Relaxed point defects in BeZn3O4 (I-42m)

Each is one defect in a periodic cell, named by the atoms that it adds and removes. Nearby atoms may have rearranged, and its site needn't be the most stable one. Unless it was free, the lattice is the bulk crystal's, which may come from another functional.

O in place of one Zn atom (Be10O41Zn29, charge -3, atomic moments summing to 0.9 μB), loosely relaxed in r2SCAN:
80
Lattice="-4.3747 0 8.6166 -8.7494 4.3747 0 -6.562 -6.562 -4.3083" pbc="T T T"
O -14.305 -1.195 -3.459
O -11.891 -3.125 -3.328
Zn -10.947 -0.049 -2.178
Zn -10.933 -4.378 -2.114
Zn -8.74 -2.281 -2.12
Zn -6.514 -4.595 -1.994
Zn -13.319 -2.187 -2.019
O -8.237 -4.88 -1.24
O -15.306 -2.191 -1.148
O -7.815 -0.968 -0.957
O -3.453 -0.962 -0.985
O -12.236 -0.886 -0.976
O -9.722 0.925 -0.996
O -5.358 -3.389 -0.929
O -9.921 -3.219 -0.866
Zn -10.913 2.209 -0.055
Be -8.893 -4.231 0.006
Zn -6.582 -2.167 0.01
Be -8.77 0.012 0.014
Be -4.385 0.006 0.026
Zn -11.106 -2.069 0.078
Be -13.128 0.063 0.058
Zn -6.573 2.219 0.07
O -9.711 3.408 0.844
O -9.674 -5.291 1.026
O -12.181 -3.451 1.005
O -7.845 -3.352 0.972
O -9.753 -0.914 0.987
O -5.369 -0.948 0.983
O -3.424 0.913 0.985
O -7.836 0.965 0.951
O -12.111 1.061 0.953
O -13.914 -0.786 1.114
Zn -17.385 -2.199 2.105
Zn -13.224 -2.22 2.124
Zn -15.338 -0.014 2.066
Zn -10.926 -4.349 2.197
Zn -8.753 -2.103 2.169
Zn -4.383 -2.15 2.167
Zn -10.98 0.044 2.188
Zn -6.564 0.13 2.18
Zn -1.994 -0.026 2.29
Zn -8.795 2.392 2.303
O -7.074 2.667 3.059
O -11.898 -5.588 3.339
O -11.892 -1.263 3.33
O -16.216 -1.224 3.339
O -14.38 1.245 3.337
O -14.332 -3.197 3.394
O -9.945 -3.107 3.351
O -7.495 -1.192 3.362
O -9.959 1.205 3.37
O -11.832 3.08 3.359
O -5.381 1.031 3.455
Zn -13.179 -0.059 4.235
Be -10.908 -6.556 4.263
Zn -8.709 -4.367 4.271
Be -15.309 -2.223 4.334
Be -10.94 -2.189 4.324
Be -6.541 -2.177 4.315
Zn -8.726 0.024 4.326
Be -6.416 2.045 4.319
Zn -13.098 -4.41 4.432
Zn -4.207 -0.111 4.417
Be -10.93 2.113 4.364
O -11.969 1.107 5.236
O -11.842 -3.146 5.287
O -7.515 -3.137 5.272
O -14.337 -1.263 5.276
O -5.574 -1.273 5.318
O -9.971 -1.205 5.272
O -7.47 1.189 5.293
O -10.12 2.928 5.427
Zn -8.786 -2.211 6.459
Zn -10.941 0.012 6.489
Zn -6.537 -0.028 6.492
Zn -13.06 2.141 6.484
Zn -8.722 2.189 6.453
O -12.142 3.425 7.619
O -9.723 0.953 7.689

O in place of one Be atom (Be9O41Zn30, charge +2), loosely relaxed in r2SCAN:
80
Lattice="-4.3747 0 8.6166 -8.7494 4.3747 0 -6.562 -6.562 -4.3083" pbc="T T T"
O -15.184 -2.097 -4.15
O -11.911 -3.146 -3.356
O -14.449 -1.355 -3.401
Zn -8.759 -2.155 -2.16
Zn -10.907 0.008 -2.158
Zn -10.916 -4.364 -2.145
Zn -6.672 -4.225 -2.038
Zn -13.009 -2.301 -2.042
O -7.791 -5.335 -0.956
O -14.107 -3.429 -0.964
O -9.697 -3.398 -0.967
O -5.325 -3.414 -0.97
O -7.784 -0.956 -0.959
O -12.174 -0.945 -0.99
O -9.699 0.969 -0.953
O -3.382 -0.972 -0.947
Be -8.748 -4.346 0.006
Zn -15.315 -2.192 -0.003
Zn -10.906 -2.155 -0.008
Zn -6.549 -2.15 0.024
Be -13.132 -0.01 0
Be -8.74 0.002 0.001
Be -4.346 -0.017 0.003
Zn -10.967 2.125 -0.006
Zn -6.491 2.083 0.034
O -9.697 -5.317 0.945
O -12.173 -3.368 0.907
O -14.092 -0.972 0.937
O -7.783 -3.398 0.958
O -5.31 -0.956 0.968
O -9.714 -0.938 0.963
O -12.186 0.931 0.971
O -7.779 0.944 0.975
O -3.412 0.973 0.967
O -9.866 3.273 1.174
Zn -10.908 -4.29 2.063
Zn -17.451 -2.167 2.087
Zn -13.143 -2.195 2.145
Zn -8.723 -2.136 2.137
Zn -15.286 0.013 2.122
Zn -4.375 -2.2 2.164
Zn -10.97 -0.027 2.172
Zn -6.542 -0.014 2.17
Zn -2.274 0.027 2.228
Zn -8.748 2.092 2.211
O -12.06 -5.377 3.152
O -14.408 -3.119 3.319
O -9.963 -3.144 3.342
O -16.294 -1.206 3.344
O -5.599 1.245 3.341
O -11.912 -1.26 3.35
O -7.509 -1.229 3.364
O -14.354 1.217 3.353
O -10.005 1.183 3.379
O -11.93 3.135 3.383
Zn -8.6 -4.212 4.163
Zn -13.205 -4.318 4.309
Be -15.328 -2.172 4.3
Be -10.939 -2.189 4.306
Be -6.536 -2.178 4.309
Zn -13.129 -0.018 4.298
Zn -8.753 -0.025 4.324
Zn -4.396 0.019 4.317
Be -10.953 2.169 4.314
Be -6.555 2.178 4.307
O -7.527 1.23 5.248
O -9.97 3.137 5.24
O -11.905 -3.162 5.258
O -7.498 -3.12 5.297
O -9.984 -1.251 5.271
O -14.367 -1.233 5.259
O -5.595 -1.222 5.276
O -11.906 1.21 5.272
Zn -6.594 -0.017 6.432
Zn -13.136 2.168 6.442
Zn -8.758 2.179 6.439
Zn -8.743 -2.161 6.473
Zn -10.93 -0.008 6.455
O -11.967 3.267 7.529
O -9.667 0.919 7.635

O in place of one Be atom (Be9O41Zn30, charge -2), loosely relaxed in r2SCAN:
80
Lattice="-4.3747 0 8.6166 -8.7494 4.3747 0 -6.562 -6.562 -4.3083" pbc="T T T"
O -11.872 -3.146 -3.337
O -13.99 -0.779 -2.842
Zn -10.999 0.002 -2.174
Zn -10.938 -4.383 -2.13
Zn -13.029 -2.241 -2.072
Zn -8.791 -2.144 -2.147
Zn -6.697 -4.242 -2.043
O -14.064 -3.451 -0.986
O -9.708 -3.403 -0.954
O -3.476 -1.037 -0.967
O -7.796 -0.945 -0.965
O -9.74 0.918 -0.983
O -7.835 -5.325 -0.927
O -5.358 -3.374 -0.865
O -12.107 -0.946 -0.884
Zn -15.316 -2.221 -0.062
Be -8.775 -4.37 0.029
Zn -6.569 -2.127 0.032
Be -13.128 -0.011 0.026
Be -8.757 0.018 -0.007
Be -4.372 -0.029 -0.002
Zn -10.95 2.163 -0.008
Zn -6.552 2.181 0.02
Zn -10.926 -2.2 0.054
O -12.16 -3.431 0.921
O -14.086 -1.013 0.92
O -9.704 -5.305 0.994
O -7.799 -3.393 0.953
O -5.334 -0.952 0.996
O -9.702 -0.943 0.961
O -12.212 0.932 0.995
O -7.779 0.93 0.97
O -3.461 0.941 0.997
O -9.908 3.227 1.128
Zn -13.142 -2.271 2.126
Zn -8.764 -2.173 2.137
Zn -15.266 0.01 2.073
Zn -10.963 -0.005 2.15
Zn -8.761 2.168 2.145
Zn -10.957 -4.439 2.247
Zn -17.478 -2.19 2.173
Zn -4.337 -2.161 2.174
Zn -6.558 0.012 2.179
Zn -2.205 -0.011 2.172
O -12.252 -5.43 3.112
O -14.401 -3.142 3.337
O -10.001 -3.089 3.321
O -11.934 -1.268 3.31
O -16.172 -1.211 3.272
O -7.537 -1.235 3.327
O -14.37 1.234 3.307
O -10.001 1.175 3.35
O -5.589 1.211 3.368
O -11.937 3.154 3.416
Zn -8.692 -4.338 4.139
Zn -13.167 -0.038 4.24
Zn -13.191 -4.391 4.325
Be -15.319 -2.183 4.277
Be -10.973 -2.191 4.297
Be -6.572 -2.189 4.275
Zn -8.802 -0.045 4.299
Be -10.948 2.16 4.302
Be -6.573 2.157 4.311
Zn -4.372 0.007 4.388
O -18.706 -1.497 4.461
O -7.517 -3.132 5.229
O -5.645 -1.246 5.23
O -11.92 1.129 5.174
O -7.592 1.206 5.19
O -9.942 3.126 5.194
O -11.958 -3.123 5.268
O -10.022 -1.258 5.283
O -14.382 -1.221 5.261
Zn -8.793 -2.264 6.441
Zn -6.671 -0.069 6.417
Zn -13.189 2.112 6.379
Zn -8.769 2.175 6.439
Zn -10.943 0.053 6.459
O -11.904 3.041 7.313
O -9.667 0.914 7.652

O in place of one Be atom (Be9O41Zn30, charge +1, atomic moments summing to 0.9 μB), loosely relaxed in r2SCAN:
80
Lattice="-4.3747 0 8.6166 -8.7494 4.3747 0 -6.562 -6.562 -4.3083" pbc="T T T"
O -15.014 -2.001 -4.122
O -11.9 -3.144 -3.348
O -14.296 -1.183 -3.297
Zn -8.757 -2.154 -2.161
Zn -10.92 0.006 -2.162
Zn -10.927 -4.367 -2.127
Zn -6.667 -4.273 -2.073
Zn -13.022 -2.264 -2.057
O -7.806 -5.333 -0.954
O -14.089 -3.435 -0.976
O -9.697 -3.393 -0.964
O -5.343 -3.421 -0.967
O -7.783 -0.957 -0.96
O -12.16 -0.938 -0.97
O -9.702 0.959 -0.958
O -3.408 -0.989 -0.948
Be -8.754 -4.348 0.005
Zn -15.313 -2.204 -0.039
Zn -10.913 -2.16 0.001
Zn -6.55 -2.158 0.02
Be -13.139 -0.012 0.001
Be -8.737 0.005 0
Be -4.354 -0.02 0.003
Zn -10.971 2.128 -0.005
Zn -6.48 2.096 0.041
O -9.708 -5.31 0.949
O -12.171 -3.377 0.914
O -14.101 -0.981 0.93
O -7.786 -3.401 0.959
O -5.318 -0.962 0.972
O -9.708 -0.937 0.961
O -12.2 0.926 0.969
O -7.769 0.943 0.967
O -3.435 0.971 0.972
O -9.902 3.234 1.178
Zn -10.929 -4.319 2.101
Zn -13.143 -2.2 2.14
Zn -17.42 -2.144 2.062
Zn -8.736 -2.149 2.138
Zn -15.283 0.008 2.122
Zn -4.365 -2.195 2.165
Zn -10.964 -0.016 2.16
Zn -6.545 -0.015 2.172
Zn -2.269 0.022 2.21
Zn -8.741 2.104 2.201
O -12.102 -5.385 3.171
O -14.413 -3.112 3.318
O -9.973 -3.136 3.335
O -11.916 -1.254 3.342
O -16.286 -1.198 3.339
O -14.358 1.22 3.35
O -7.517 -1.232 3.359
O -10.003 1.18 3.373
O -5.601 1.233 3.35
O -11.936 3.136 3.392
Zn -8.65 -4.251 4.198
Zn -13.221 -4.315 4.324
Be -15.333 -2.171 4.295
Be -10.948 -2.189 4.3
Be -6.548 -2.182 4.308
Zn -13.13 -0.015 4.293
Zn -8.76 -0.023 4.322
Zn -4.392 0.01 4.33
Be -10.951 2.167 4.307
Be -6.561 2.178 4.309
O -7.531 1.222 5.245
O -9.96 3.131 5.224
O -11.915 -3.152 5.257
O -7.507 -3.124 5.29
O -9.991 -1.252 5.267
O -14.367 -1.228 5.258
O -5.608 -1.228 5.276
O -11.907 1.205 5.269
Zn -6.609 -0.032 6.445
Zn -13.153 2.156 6.434
Zn -8.755 2.178 6.436
Zn -8.763 -2.181 6.468
Zn -10.93 -0.005 6.456
O -11.912 3.222 7.462
O -9.666 0.918 7.635

O in place of one Be atom (Be9O41Zn30, charge -1, atomic moments summing to 0.9 μB), loosely relaxed in r2SCAN:
80
Lattice="-4.3747 0 8.6166 -8.7494 4.3747 0 -6.562 -6.562 -4.3083" pbc="T T T"
O -11.895 -3.153 -3.344
O -14.079 -0.927 -3.108
Zn -8.77 -2.154 -2.157
Zn -10.955 0.001 -2.162
Zn -10.935 -4.375 -2.13
Zn -6.672 -4.284 -2.068
Zn -13.053 -2.273 -2.078
O -14.091 -3.454 -0.985
O -9.7 -3.399 -0.96
O -12.163 -0.952 -0.955
O -7.787 -0.967 -0.959
O -3.436 -1.007 -0.956
O -9.718 0.914 -0.97
O -7.821 -5.335 -0.946
O -5.353 -3.412 -0.931
Be -8.76 -4.366 0.014
Zn -15.331 -2.229 -0.041
Zn -10.927 -2.171 0.006
Zn -6.549 -2.152 0.021
Be -13.146 -0.024 0.008
Be -8.747 -0.002 0
Be -4.358 -0.028 0.002
Zn -10.958 2.134 -0.003
Zn -6.528 2.111 0.022
O -12.173 -3.388 0.895
O -14.11 -1.005 0.926
O -9.697 -5.307 0.972
O -7.784 -3.402 0.956
O -9.715 -0.952 0.958
O -5.319 -0.968 0.985
O -12.22 0.902 0.977
O -7.775 0.906 0.98
O -3.452 0.958 0.987
O -9.923 3.204 1.137
Zn -10.946 -4.361 2.148
Zn -17.478 -2.187 2.141
Zn -13.146 -2.242 2.134
Zn -8.743 -2.157 2.131
Zn -15.275 0.001 2.115
Zn -8.775 2.136 2.147
Zn -4.342 -2.192 2.167
Zn -10.964 -0.01 2.158
Zn -6.543 -0.009 2.18
Zn -2.222 -0.023 2.168
O -12.192 -5.348 3.129
O -14.425 -3.113 3.327
O -9.978 -3.106 3.326
O -11.929 -1.267 3.329
O -16.26 -1.189 3.331
O -7.519 -1.241 3.347
O -14.362 1.223 3.337
O -10.005 1.16 3.376
O -5.589 1.217 3.363
O -11.94 3.134 3.41
Zn -8.633 -4.226 4.184
O -10.322 -5.931 4.338
Zn -13.216 -4.34 4.331
Be -15.343 -2.174 4.292
Be -10.957 -2.194 4.298
Be -6.542 -2.174 4.309
Zn -13.141 -0.022 4.283
Zn -8.769 -0.035 4.314
Be -10.952 2.154 4.312
Be -6.571 2.166 4.305
Zn -4.37 0.002 4.365
O -11.917 1.161 5.236
O -7.557 1.211 5.22
O -9.959 3.122 5.219
O -11.928 -3.138 5.269
O -7.484 -3.097 5.289
O -10.002 -1.26 5.276
O -14.378 -1.228 5.261
O -5.608 -1.232 5.267
Zn -13.153 2.147 6.447
Zn -8.76 2.172 6.44
Zn -8.774 -2.206 6.469
Zn -10.94 0.012 6.457
Zn -6.608 -0.04 6.454
O -11.915 3.135 7.438
O -9.663 0.903 7.64

Zn in place of one O atom (Be10O39Zn31, charge +2), loosely relaxed in r2SCAN:
80
Lattice="-4.3747 0 8.6166 -8.7494 4.3747 0 -6.562 -6.562 -4.3083" pbc="T T T"
O -12.039 -3.067 -3.322
Zn -6.335 -4.543 -2.309
Zn -8.675 -2.223 -2.184
Zn -10.962 -4.344 -2.146
Zn -10.902 -0.022 -2.109
Zn -13.03 -2.231 -1.712
O -7.732 -5.303 -1.054
O -5.326 -3.468 -0.968
O -9.701 -3.4 -0.993
O -7.796 -0.956 -0.971
O -9.684 1.005 -0.95
O -14.173 -3.466 -0.9
O -3.414 -0.952 -0.918
O -12.062 -0.916 -0.812
Be -8.711 -4.348 -0.063
Zn -6.548 -2.203 -0.052
Zn -15.372 -2.159 0.009
Be -8.746 0.013 -0.004
Be -4.39 0 0.02
Zn -11.034 2.086 0.011
Zn -6.553 2.072 0.022
Zn -10.848 -2.225 0.098
Be -13.138 0.01 0.068
O -9.7 -5.288 0.913
O -7.776 -3.416 0.94
O -9.797 3.377 0.941
O -12.188 -3.425 0.963
O -14.118 -0.98 0.985
O -5.357 -0.964 0.96
O -9.7 -0.911 0.975
O -12.224 0.952 1.037
O -7.804 0.961 0.978
O -3.461 0.998 0.967
Zn -17.497 -2.146 2.025
Zn -10.949 -4.389 2.137
Zn -8.694 -2.125 2.078
Zn -15.305 0.028 2.149
Zn -13.146 -2.204 2.166
Zn -4.409 -2.159 2.191
Zn -10.973 -0.026 2.185
Zn -6.571 -0.011 2.163
Zn -2.228 0.035 2.154
Zn -8.798 2.164 2.151
O -11.968 -5.611 3.317
O -10 -3.084 3.257
O -10.009 1.221 3.348
O -5.635 1.256 3.335
O -11.899 3.168 3.349
O -14.416 -3.123 3.375
O -11.934 -1.252 3.376
O -16.398 -1.175 3.416
O -7.517 -1.238 3.377
O -14.376 1.227 3.386
Zn -8.58 -3.854 4.232
Zn -13.163 -4.347 4.33
Be -15.304 -2.163 4.342
Be -10.956 -2.191 4.304
Be -6.488 -2.113 4.348
Zn -13.137 -0.009 4.312
Zn -8.784 0.001 4.294
Zn -4.367 0.054 4.263
Be -10.953 2.185 4.295
Be -6.598 2.152 4.341
Zn -17.966 -1.692 4.719
O -11.823 -3.237 5.264
O -9.975 -1.258 5.264
O -14.361 -1.247 5.294
O -5.537 -1.153 5.279
O -11.896 1.223 5.268
O -7.569 1.221 5.271
O -9.998 3.142 5.274
O -7.393 -3.014 5.407
Zn -10.936 -0.016 6.447
Zn -6.66 -0.024 6.411
Zn -13.127 2.154 6.412
Zn -8.789 -2.156 6.537
Zn -8.768 2.192 6.468
O -9.712 0.948 7.646
O -12.175 3.509 7.727
Be -4.796 -0.263 8.362

Zn in place of one O atom (Be10O39Zn31, charge +4), loosely relaxed in r2SCAN:
80
Lattice="-4.3747 0 8.6166 -8.7494 4.3747 0 -6.562 -6.562 -4.3083" pbc="T T T"
O -12.012 -3.09 -3.319
Zn -8.748 -2.143 -2.167
Zn -10.904 -4.433 -2.111
Zn -10.877 0.023 -2.11
Zn -6.733 -4.144 -1.945
Zn -12.85 -2.43 -1.626
O -7.818 -5.339 -0.96
O -9.716 -3.382 -0.991
O -7.797 -0.944 -0.962
O -14.184 -3.478 -0.934
O -5.326 -3.411 -0.935
O -3.387 -0.962 -0.909
O -12.108 -0.902 -0.905
O -9.681 1.022 -0.93
Be -8.782 -4.337 -0.004
Zn -15.355 -2.194 0.003
Zn -6.555 -2.115 0.033
Be -13.143 0.008 0.05
Be -8.751 0.018 0.002
Be -4.365 -0.012 0.018
Zn -6.544 1.951 0.009
Zn -11.018 2.103 0.037
Zn -10.851 -2.191 0.098
O -9.76 -5.273 0.926
O -12.201 -3.398 0.921
O -7.801 -3.394 0.949
O -14.117 -0.987 0.949
O -9.726 -0.899 0.967
O -5.333 -0.937 0.991
O -12.22 0.94 1.019
O -7.809 0.939 0.997
O -3.434 0.988 0.957
O -9.744 3.423 0.963
Zn -17.524 -2.16 1.927
Zn -10.995 -4.364 2.125
Zn -8.739 -2.096 2.079
Zn -15.252 0.075 2.079
Zn -8.815 2.141 2.144
Zn -13.141 -2.194 2.151
Zn -4.39 -2.167 2.189
Zn -10.982 -0.009 2.195
Zn -6.576 -0.02 2.198
Zn -2.233 0.006 2.159
O -11.943 -5.592 3.338
O -10.004 -3.136 3.294
O -5.638 1.258 3.339
O -14.405 -3.117 3.356
O -11.924 -1.264 3.361
O -7.535 -1.258 3.383
O -16.397 -1.159 3.394
O -14.378 1.222 3.379
O -10.004 1.213 3.354
O -11.899 3.156 3.36
Zn -8.451 -3.805 4.067
Zn -13.172 -4.353 4.31
Be -15.22 -2.155 4.32
Be -10.951 -2.186 4.305
Be -6.483 -2.112 4.347
Zn -13.11 -0.003 4.288
Zn -8.789 -0.005 4.31
Zn -4.385 0.028 4.258
Be -6.606 2.128 4.349
Be -10.949 2.17 4.295
Zn -17.746 -1.918 4.556
O -11.895 -3.184 5.253
O -9.974 -1.278 5.265
O -14.371 -1.209 5.272
O -5.545 -1.162 5.293
O -11.887 1.214 5.268
O -7.558 1.216 5.275
O -9.985 3.122 5.269
O -7.409 -3.037 5.392
Zn -10.931 -0.036 6.427
Zn -6.651 -0.02 6.421
Zn -13.139 2.115 6.387
Zn -8.76 -2.144 6.522
Zn -8.759 2.186 6.463
O -9.682 0.918 7.626
O -12.186 3.498 7.719
Be -4.811 -0.279 8.328

Zn in place of one O atom (Be10O39Zn31, charge +3, atomic moments summing to 0.7 μB), relaxed in r2SCAN:
80
Lattice="-4.3747 0 8.6166 -8.7494 4.3747 0 -6.562 -6.562 -4.3083" pbc="T T T"
O -12.032 -3.078 -3.327
Zn -8.716 -2.181 -2.18
Zn -10.939 -4.382 -2.13
Zn -6.564 -4.314 -2.107
Zn -10.889 -0.001 -2.111
Zn -12.925 -2.347 -1.66
O -7.782 -5.328 -1.006
O -9.707 -3.392 -0.992
O -5.319 -3.436 -0.951
O -7.795 -0.955 -0.968
O -14.182 -3.477 -0.917
O -3.402 -0.953 -0.915
O -12.08 -0.912 -0.853
O -9.683 1.011 -0.94
Be -8.748 -4.345 -0.031
Zn -15.365 -2.18 0.008
Zn -6.55 -2.156 0
Be -8.745 0.014 -0.003
Be -4.38 -0.002 0.017
Zn -6.555 2.032 0.004
Zn -11.027 2.096 0.019
Zn -10.844 -2.211 0.104
Be -13.136 0.006 0.061
O -9.724 -5.286 0.923
O -12.193 -3.414 0.944
O -7.785 -3.408 0.943
O -9.77 3.399 0.949
O -14.12 -0.982 0.965
O -5.342 -0.951 0.974
O -9.708 -0.908 0.972
O -12.221 0.946 1.027
O -7.802 0.951 0.98
O -3.451 0.997 0.962
Zn -17.511 -2.162 1.994
Zn -10.965 -4.378 2.134
Zn -8.709 -2.114 2.08
Zn -15.283 0.048 2.124
Zn -2.238 0.016 2.15
Zn -8.807 2.148 2.141
Zn -13.144 -2.199 2.156
Zn -4.402 -2.166 2.19
Zn -10.975 -0.018 2.187
Zn -6.572 -0.012 2.175
O -11.952 -5.602 3.329
O -9.998 -3.107 3.276
O -10.006 1.216 3.35
O -5.636 1.256 3.338
O -14.413 -3.119 3.362
O -11.93 -1.256 3.364
O -16.398 -1.174 3.403
O -7.522 -1.244 3.38
O -14.377 1.224 3.384
O -11.9 3.16 3.352
Zn -8.513 -3.836 4.149
Zn -13.174 -4.352 4.312
Be -15.273 -2.159 4.324
Be -10.951 -2.182 4.298
Be -6.485 -2.112 4.347
Zn -13.127 -0.008 4.301
Zn -8.785 -0.001 4.299
Zn -4.374 0.04 4.261
Be -6.602 2.138 4.345
Be -10.951 2.176 4.294
Zn -17.865 -1.782 4.67
O -11.866 -3.206 5.247
O -9.975 -1.268 5.264
O -14.371 -1.231 5.28
O -5.54 -1.159 5.288
O -11.891 1.215 5.265
O -7.564 1.219 5.275
O -9.994 3.132 5.269
O -7.399 -3.026 5.399
Zn -10.933 -0.025 6.439
Zn -6.651 -0.02 6.416
Zn -13.131 2.13 6.4
Zn -8.768 -2.145 6.525
Zn -8.768 2.19 6.464
O -9.702 0.937 7.638
O -12.172 3.503 7.725
Be -4.792 -0.272 8.344

Be in place of one O atom (Be11O39Zn30, charge +2), loosely relaxed in r2SCAN:
80
Lattice="-4.3747 0 8.6166 -8.7494 4.3747 0 -6.562 -6.562 -4.3083" pbc="T T T"
O -12.064 -3.07 -3.427
Zn -6.446 -4.409 -2.165
Zn -11.001 -4.318 -2.163
Zn -8.703 -2.187 -2.152
Zn -13.319 -1.86 -2.098
Zn -10.929 -0.001 -2.107
O -7.775 -5.298 -1.01
O -9.741 -3.38 -1.014
O -14.067 -3.31 -1.012
O -5.34 -3.387 -0.896
O -12.153 -0.913 -0.874
O -7.797 -0.937 -0.948
O -3.386 -0.937 -0.922
O -9.687 1.004 -0.933
Be -8.771 -4.322 -0.062
Be -13.136 -4.315 -0.022
Zn -10.945 -2.188 0.016
Zn -6.59 -2.174 0.032
Zn -15.292 -2.125 -0.013
Be -8.777 -0.023 0.032
Be -4.364 -0.003 0.024
Zn -6.566 1.899 0.048
Zn -10.986 2.147 0.035
Be -13.136 0.038 0.084
O -9.781 -5.272 0.872
O -12.184 -3.401 0.975
O -7.832 -3.419 0.965
O -9.721 -0.976 0.982
O -14.128 -0.926 1.037
O -5.347 -0.94 0.983
O -7.85 0.927 1.026
O -12.183 0.973 1.036
O -3.456 1.014 0.972
O -9.719 3.432 0.959
Zn -17.524 -2.14 1.846
Zn -10.949 -4.348 2.152
Zn -13.108 -2.158 2.166
Zn -8.771 -2.199 2.188
Zn -4.415 -2.177 2.201
Zn -15.385 0.036 2.202
Zn -10.936 -0.016 2.181
Zn -6.591 -0.037 2.205
Zn -2.231 0.032 2.159
Zn -8.75 2.218 2.197
O -11.901 -5.619 3.338
O -9.987 1.24 3.346
O -5.652 1.28 3.309
O -9.975 -3.189 3.395
O -14.344 -3.135 3.372
O -16.429 -1.306 3.392
O -11.89 -1.241 3.392
O -7.54 -1.245 3.389
O -14.386 1.208 3.395
O -11.91 3.174 3.361
Be -17.381 -2.238 4.233
Zn -4.445 0.035 4.241
Zn -13.115 -4.373 4.34
Be -15.194 -2.174 4.317
Be -10.93 -2.2 4.334
Be -6.582 -2.19 4.347
Zn -13.103 0.012 4.314
Zn -8.775 0.007 4.31
Be -10.933 2.193 4.285
Zn -8.92 -4.28 4.627
O -7.541 1.27 5.231
O -9.938 3.148 5.227
O -11.855 -3.199 5.301
O -7.508 -3.121 5.342
O -14.351 -1.226 5.284
O -9.967 -1.243 5.285
O -5.588 -1.196 5.297
O -11.878 1.255 5.29
Zn -10.936 -0.026 6.448
Zn -6.632 0.029 6.419
Zn -13.15 2.146 6.42
Zn -8.756 -2.154 6.532
Zn -8.731 2.211 6.458
O -9.674 0.94 7.623
O -12.016 3.563 7.792
Be -4.621 -0.176 8.442

Be in place of one O atom (Be11O39Zn30, charge +4), relaxed in r2SCAN:
80
Lattice="-4.3747 0 8.6166 -8.7494 4.3747 0 -6.562 -6.562 -4.3083" pbc="T T T"
O -12.074 -3.049 -3.402
Zn -8.732 -2.125 -2.162
Zn -10.922 -4.419 -2.135
Zn -10.893 0.026 -2.098
Zn -6.738 -4.143 -1.925
Zn -12.921 -2.358 -1.768
O -9.736 -3.364 -1.021
O -7.838 -5.335 -0.949
O -14.174 -3.435 -0.942
O -5.337 -3.399 -0.917
O -3.398 -0.962 -0.906
O -12.144 -0.906 -0.924
O -7.796 -0.929 -0.948
O -9.677 1.034 -0.923
Be -8.812 -4.314 -0.023
Zn -15.343 -2.17 0.006
Be -8.78 -0.002 0.019
Be -4.364 -0.014 0.023
Zn -6.606 1.842 0.027
Zn -10.903 -2.191 0.068
Zn -6.564 -2.107 0.053
Be -13.142 0.019 0.052
Zn -11.002 2.136 0.051
O -9.815 -5.234 0.895
O -12.216 -3.388 0.937
O -7.827 -3.394 0.954
O -14.121 -0.968 0.971
O -9.748 -0.93 0.961
O -5.337 -0.929 1.007
O -7.861 0.906 1.043
O -12.209 0.95 1.016
O -3.435 0.992 0.956
O -9.712 3.438 0.965
Zn -17.578 -2.132 1.82
Zn -11.014 -4.338 2.149
Zn -8.764 -2.107 2.116
Zn -15.275 0.091 2.082
Zn -13.129 -2.17 2.162
Zn -4.392 -2.175 2.197
Zn -10.972 -0.008 2.191
Zn -6.59 -0.032 2.222
Zn -2.231 0.004 2.152
Zn -8.824 2.162 2.172
O -11.904 -5.613 3.348
O -10.001 -3.148 3.327
O -5.657 1.288 3.317
O -14.38 -3.118 3.372
O -16.461 -1.252 3.44
O -11.911 -1.252 3.376
O -7.547 -1.256 3.398
O -14.393 1.215 3.384
O -10.015 1.218 3.368
O -11.91 3.172 3.372
Zn -8.516 -3.949 4.131
Be -17.3 -2.335 4.145
Zn -4.434 0.042 4.24
Zn -13.142 -4.375 4.31
Be -10.944 -2.188 4.319
Be -15.148 -2.134 4.333
Zn -13.089 0.025 4.285
Zn -8.788 0.004 4.325
Be -10.947 2.182 4.3
Be -6.613 2.167 4.341
Be -6.523 -2.132 4.354
O -11.894 -3.184 5.265
O -9.976 -1.27 5.277
O -14.349 -1.183 5.279
O -5.563 -1.168 5.296
O -11.881 1.239 5.289
O -7.55 1.227 5.279
O -9.976 3.137 5.275
O -7.442 -3.069 5.378
Zn -10.929 -0.035 6.43
Zn -6.642 -0.008 6.449
Zn -13.167 2.112 6.379
Zn -8.76 -2.151 6.523
Zn -8.75 2.19 6.472
O -9.684 0.925 7.634
O -12.007 3.607 7.846
Be -4.663 -0.208 8.411
